Relaxed crystal structures

CaBe2(BO3)2 (P-1), relaxed in r2SCAN:
{"group": "P-1", "cell": {"a": 4.712, "b": 4.66, "c": 5.764, "alpha": 96.56, "beta": 100.27, "gamma": 120.4}, "sites": [["Ca", "1f", 0.5, 0, 0.5], ["Be", "2i", 0.0645, 0.2302, 0.1447], ["B", "2i", 0.7479, 0.5558, 0.2154], ["O", "2i", 0.0048, 0.8561, 0.1684], ["O", "2i", 0.4602, 0.5338, 0.2511], ["O", "2i", 0.8133, 0.3072, 0.2433]]}

CaB2C4 (I4/mmm), relaxed in r2SCAN:
{"group": "I4/mmm", "cell": {"a": 4.803, "c": 4.547}, "sites": [["Ca", "2a", 0, 0, 0], ["B", "4d", 0, 0.5, 0.25], ["C", "8j", 0.2632, 0.5, 0]]}

CaBe2(BO3)2 (P1), relaxed in r2SCAN:
{"group": "P1", "cell": {"a": 5.083, "b": 4.35, "c": 4.906, "alpha": 89.77, "beta": 59.17, "gamma": 90.31}, "sites": [["Ca", "1a", 0.54, 0.138, 0.488], ["B", "1a", 0.1903, 0.1499, 0.1503], ["B", "1a", 0.4758, 0.6432, 0.1414], ["Be", "1a", 0.849, 0.1641, 0.8338], ["Be", "1a", 0.1131, 0.6566, 0.8553], ["O", "1a", 0.0648, 0.0164, 0.9604], ["O", "1a", 0.4975, 0.9804, 0.0371], ["O", "1a", 0.2786, 0.476, 0.0399], ["O", "1a", 0.7822, 0.5058, 0.9681], ["O", "1a", 0.9878, 0.1166, 0.4752], ["O", "1a", 0.3678, 0.6291, 0.4779]]}

CaBe2(BO3)2 (Fddd), relaxed in r2SCAN:
{"group": "Fddd", "origin": 1, "cell": {"a": 12.74, "b": 11.398, "c": 5.88}, "sites": [["Ca", "8b", 0, 0, 0.5], ["Be", "16e", 0.0916, 0, 0], ["B", "16f", 0, 0.2198, 0], ["O", "16f", 0, 0.1, 0], ["O", "32h", 0.1578, -0.0293, 0.2232]]}

CaBe2(BO3)2 (C2/c), relaxed in r2SCAN:
{"group": "C2/c", "cell": {"a": 4.712, "b": 8.027, "c": 11.231, "beta": 101.1}, "sites": [["Ca", "4e", 0, 0.4183, 0.25], ["Be", "8f", 0.9492, 0.0901, 0.0724], ["B", "8f", 0.4701, 0.2401, 0.1073], ["O", "8f", 0.0751, 0.8983, 0.0834], ["O", "8f", 0.1962, 0.2226, 0.1289], ["O", "8f", 0.6573, 0.1101, 0.1184]]}
